Relaxed structures: Pnma NaMgF3(010) on Pbcn Rh2O3(100)

1 cell of NaMgF3(010) on 1 of Rh2O3(100), with [100] along [010]; the film is strained by +2.1% and −4.9% in the plane and +1.1% along its normal. The learned potential PET-MAD placed the film on the substrate, for up to three pairs of terminations. DFT then relaxed up to 6 Å on each side of the interface, with the rest of the substrate held and the rest of the film rigid, and the same atoms of each slab alone.

The interface (30 F, 10 Mg, 10 Na, 42 O and 28 Rh atoms), relaxed in r2SCAN+rVV10:
120
Lattice="5.1769 0 0 0 5.3801 0 0 0 57.6" pbc="T T F"
O 0.542 2.039 7.211
O 4.633 4.729 7.207
Rh 1.216 0.198 7.544
Rh 3.956 2.888 7.543
O 2.855 1.347 8.21
O 2.316 4.039 8.212
Rh 1.309 2.517 9.031
Rh 3.863 5.207 9.029
O 0.551 0.578 9.386
O 4.617 3.267 9.386
O 3.131 0.615 10.811
O 2.042 3.305 10.812
Rh 3.873 2.517 11.141
Rh 1.302 5.207 11.141
O 0.26 1.342 11.911
O 4.917 4.032 11.913
Rh 3.881 0.164 12.685
Rh 1.295 2.854 12.685
O 3.137 2.079 13.008
O 2.039 4.769 13.008
O 0.549 2.079 14.437
O 4.628 4.769 14.437
Rh 1.293 0.164 14.76
Rh 3.884 2.854 14.76
O 2.85 1.345 15.534
O 2.327 4.035 15.534
Rh 1.293 2.526 16.307
Rh 3.884 5.216 16.307
O 0.549 0.611 16.63
O 4.628 3.301 16.63
O 3.137 0.611 18.059
O 2.039 3.301 18.059
Rh 3.881 2.526 18.382
Rh 1.295 5.216 18.382
O 0.262 1.345 19.155
O 4.915 4.035 19.155
Rh 3.881 0.164 19.929
Rh 1.295 2.854 19.929
O 3.137 2.079 20.252
O 2.039 4.769 20.252
O 0.549 2.079 21.681
O 4.628 4.769 21.681
Rh 1.293 0.164 22.004
Rh 3.884 2.854 22.004
O 2.85 1.345 22.777
O 2.327 4.035 22.777
Rh 1.293 2.526 23.55
Rh 3.884 5.216 23.55
O 0.549 0.611 23.874
O 4.628 3.301 23.874
O 3.137 0.611 25.302
O 2.039 3.301 25.302
Rh 3.881 2.526 25.626
Rh 1.295 5.216 25.626
O 0.263 1.348 26.398
O 4.914 4.038 26.398
Rh 3.878 0.17 27.166
Rh 1.299 2.859 27.165
O 3.131 2.076 27.494
O 2.045 4.765 27.493
O 0.552 2.092 28.917
O 4.623 4.783 28.919
Rh 1.301 0.139 29.249
Rh 3.877 2.83 29.25
O 2.851 1.302 30.033
O 2.327 3.993 30.034
Rh 1.28 2.436 30.743
Rh 3.899 5.126 30.748
O 0.544 0.602 31.107
O 4.636 3.293 31.108
F 2.163 2.341 32.663
F 3.016 5.021 32.687
Mg 1.252 0.516 33.049
Mg 3.934 3.198 33.05
F 4.9 1.626 33.536
F 0.277 4.328 33.562
Na 3.99 0.276 35.023
F 1.729 0.762 34.961
Na 1.234 2.95 34.999
F 3.436 3.273 34.966
F 0.349 4.252 36.566
Mg 1.362 0.491 36.92
Mg 3.858 3.263 36.922
F 3.03 4.978 36.895
F 4.937 1.616 36.952
F 2.313 2.171 37.324
F 1.442 0.017 38.873
Na 3.67 0.551 38.873
Na 1.078 3.165 38.871
F 4.043 3.702 38.873
F 4.914 1.575 40.418
F 2.329 2.136 40.409
Mg 1.312 0.512 40.783
Mg 3.901 3.201 40.782
F 2.881 4.824 41.149
F 0.294 4.27 41.154
Na 4.127 0.471 42.69
F 1.18 1.007 42.691
F 3.757 2.701 42.692
Na 1.544 3.239 42.692
F 0.293 4.271 44.23
F 2.882 4.824 44.234
Mg 1.312 0.513 44.6
Mg 3.9 3.202 44.601
F 4.916 1.577 44.967
F 2.33 2.136 44.975
F 1.438 0.049 46.523
Na 3.687 0.533 46.522
Na 1.1 3.18 46.522
F 4.032 3.666 46.523
F 4.885 1.551 48.136
F 2.297 2.164 48.134
Mg 1.314 0.494 48.456
Mg 3.903 3.222 48.454
F 0.351 4.214 48.757
F 2.94 4.88 48.757
Na 4.096 0.663 50.248
Na 1.508 3.055 50.245
F 1.181 0.859 50.394
F 3.766 2.859 50.393

The strained slab of Pnma NaMgF3(010) alone (30 F, 10 Mg and 10 Na atoms), relaxed in r2SCAN+rVV10:
50
Lattice="5.1769 0 0 0 5.3801 0 0 0 30.72" pbc="T T F"
F 4.924 1.591 6.531
F 2.334 2.137 6.529
Mg 1.31 0.586 6.946
Mg 3.898 3.14 6.945
F 0.208 4.354 7.16
F 2.795 4.751 7.161
Na 4.077 0.458 8.738
Na 1.488 3.266 8.733
F 1.176 1.002 8.84
F 3.762 2.722 8.84
F 0.302 4.258 10.364
F 2.892 4.844 10.37
Mg 1.302 0.514 10.759
Mg 3.89 3.208 10.758
F 4.908 1.581 11.128
F 2.321 2.139 11.131
F 1.439 0.018 12.676
Na 3.667 0.552 12.676
Na 1.075 3.166 12.674
F 4.04 3.703 12.675
F 4.911 1.576 14.221
F 2.326 2.137 14.212
Mg 1.309 0.513 14.585
Mg 3.898 3.203 14.585
F 0.291 4.271 14.957
F 2.878 4.825 14.952
Na 4.124 0.472 16.493
F 1.177 1.008 16.494
F 3.754 2.702 16.494
Na 1.541 3.24 16.495
F 0.29 4.272 18.033
F 2.879 4.825 18.037
Mg 1.309 0.514 18.403
Mg 3.897 3.203 18.404
F 4.913 1.578 18.77
F 2.327 2.137 18.777
F 1.435 0.051 20.326
Na 3.684 0.534 20.325
Na 1.097 3.181 20.325
F 4.029 3.667 20.325
F 4.882 1.552 21.939
F 2.295 2.165 21.937
Mg 1.311 0.495 22.259
Mg 3.9 3.223 22.257
F 0.348 4.215 22.56
F 2.937 4.881 22.56
Na 1.504 3.056 24.048
Na 4.093 0.664 24.05
F 1.178 0.86 24.197
F 3.763 2.86 24.196

The interface (30 F, 10 Mg, 10 Na, 42 O and 28 Rh atoms), relaxed in r2SCAN+rVV10:
120
Lattice="5.1769 0 0 0 5.3801 0 0 0 57.6" pbc="T T F"
O 0.542 2.039 7.137
O 4.633 4.729 7.132
Rh 1.216 0.198 7.469
Rh 3.956 2.888 7.468
O 2.855 1.347 8.135
O 2.316 4.039 8.137
Rh 1.309 2.517 8.957
Rh 3.863 5.207 8.954
O 0.551 0.578 9.312
O 4.617 3.267 9.312
O 3.131 0.615 10.737
O 2.042 3.305 10.737
Rh 3.873 2.517 11.067
Rh 1.302 5.207 11.066
O 0.26 1.342 11.836
O 4.917 4.032 11.838
Rh 3.881 0.164 12.611
Rh 1.295 2.854 12.611
O 3.137 2.079 12.934
O 2.039 4.769 12.934
O 0.549 2.079 14.362
O 4.628 4.769 14.362
Rh 1.293 0.164 14.686
Rh 3.884 2.854 14.686
O 2.85 1.345 15.459
O 2.327 4.035 15.459
Rh 1.293 2.526 16.232
Rh 3.884 5.216 16.232
O 0.549 0.611 16.556
O 4.628 3.301 16.556
O 3.137 0.611 17.984
O 2.039 3.301 17.984
Rh 3.881 2.526 18.307
Rh 1.295 5.216 18.307
O 0.262 1.345 19.081
O 4.915 4.035 19.081
Rh 3.881 0.164 19.854
Rh 1.295 2.854 19.854
O 3.137 2.079 20.177
O 2.039 4.769 20.177
O 0.549 2.079 21.606
O 4.628 4.769 21.606
Rh 1.293 0.164 21.929
Rh 3.884 2.854 21.929
O 2.85 1.345 22.703
O 2.327 4.035 22.703
Rh 1.293 2.526 23.476
Rh 3.884 5.216 23.476
O 0.549 0.611 23.799
O 4.628 3.301 23.799
O 3.137 0.611 25.228
O 2.039 3.301 25.228
Rh 3.881 2.526 25.551
Rh 1.295 5.216 25.551
O 0.262 1.348 26.322
O 4.915 4.038 26.322
Rh 3.877 0.168 27.088
Rh 1.3 2.858 27.089
O 3.128 2.072 27.423
O 2.049 4.764 27.423
O 0.567 2.093 28.835
O 4.61 4.788 28.833
Rh 1.302 0.15 29.181
Rh 3.874 2.836 29.179
O 2.856 1.312 29.998
O 2.32 4.003 29.992
Rh 1.242 2.458 30.676
Rh 3.931 5.137 30.676
O 0.518 0.631 31.014
O 4.655 3.317 31.015
F 1.706 2.709 32.725
F 3.451 5.259 32.726
Na 3.939 2.164 32.782
Na 1.258 4.885 32.773
F 0.32 0.821 34.31
F 4.89 3.531 34.621
F 2.975 1.504 34.721
Mg 1.325 2.444 34.679
Mg 3.86 5.186 34.685
F 2.28 4.124 35.049
F 4.087 0.137 36.637
F 1.279 2.064 36.632
Na 3.755 2.504 36.583
Na 1.151 5.187 36.654
F 4.897 3.522 38.208
F 2.312 4.084 38.199
Mg 1.294 2.459 38.573
Mg 3.883 5.149 38.572
F 0.276 0.837 38.944
F 2.863 1.391 38.939
Na 4.109 2.418 40.48
F 1.162 2.955 40.482
F 3.74 4.648 40.482
Na 1.526 5.187 40.483
F 0.275 0.838 42.021
F 2.864 1.391 42.025
Mg 1.294 2.461 42.391
Mg 3.882 5.149 42.392
F 4.898 3.524 42.757
F 2.312 4.083 42.765
F 4.025 0.269 44.301
F 1.424 1.965 44.302
Na 3.652 2.498 44.302
Na 1.06 5.113 44.3
F 2.304 4.088 45.847
F 4.891 3.526 45.854
Mg 1.288 2.461 46.216
Mg 3.877 5.154 46.215
F 0.279 0.834 46.611
F 2.869 1.402 46.605
F 1.167 2.951 48.131
F 3.752 4.667 48.132
Na 4.077 2.4 48.218
Na 1.487 5.219 48.224
F 0.205 0.921 49.818
F 2.794 1.318 49.82
Mg 1.308 2.534 50.02
Mg 3.896 5.085 50.02
F 4.932 3.545 50.455
F 2.342 4.076 50.459

The strained slab of Pnma NaMgF3(010) alone (30 F, 10 Mg and 10 Na atoms), relaxed in r2SCAN+rVV10:
50
Lattice="5.1769 0 0 0 5.3801 0 0 0 30.72" pbc="T T F"
F 1.165 2.819 6.521
F 3.752 4.812 6.521
Na 4.079 2.619 6.662
Na 1.491 5.012 6.662
F 0.351 0.784 8.167
F 2.94 1.467 8.17
Mg 1.304 2.452 8.451
Mg 3.893 5.179 8.451
F 4.883 3.514 8.776
F 2.294 4.117 8.776
F 4.022 0.241 10.39
F 1.429 2.01 10.39
Na 3.682 2.49 10.385
Na 1.095 5.14 10.383
F 2.317 4.095 11.941
F 4.902 3.533 11.95
Mg 1.3 2.47 12.315
Mg 3.889 5.16 12.314
F 0.282 0.848 12.686
F 2.869 1.402 12.681
Na 4.115 2.429 14.222
F 1.168 2.966 14.223
F 3.745 4.659 14.224
Na 1.532 5.198 14.224
F 0.281 0.849 15.762
F 2.87 1.402 15.766
Mg 1.3 2.471 16.132
Mg 3.888 5.16 16.133
F 4.904 3.535 16.499
F 2.318 4.094 16.506
F 4.031 0.28 18.043
F 1.43 1.976 18.043
Na 3.658 2.509 18.043
Na 1.066 5.124 18.041
F 4.897 3.537 19.596
F 2.31 4.099 19.589
Mg 1.294 2.472 19.957
Mg 3.883 5.165 19.957
F 2.874 1.413 20.346
F 0.284 0.844 20.353
F 1.173 2.962 21.872
F 3.758 4.678 21.874
Na 4.083 2.411 21.96
Na 1.493 5.23 21.966
F 0.211 0.932 23.56
F 2.8 1.329 23.562
Mg 1.314 2.545 23.762
Mg 3.902 5.096 23.762
F 4.938 3.556 24.196
F 2.348 4.087 24.2
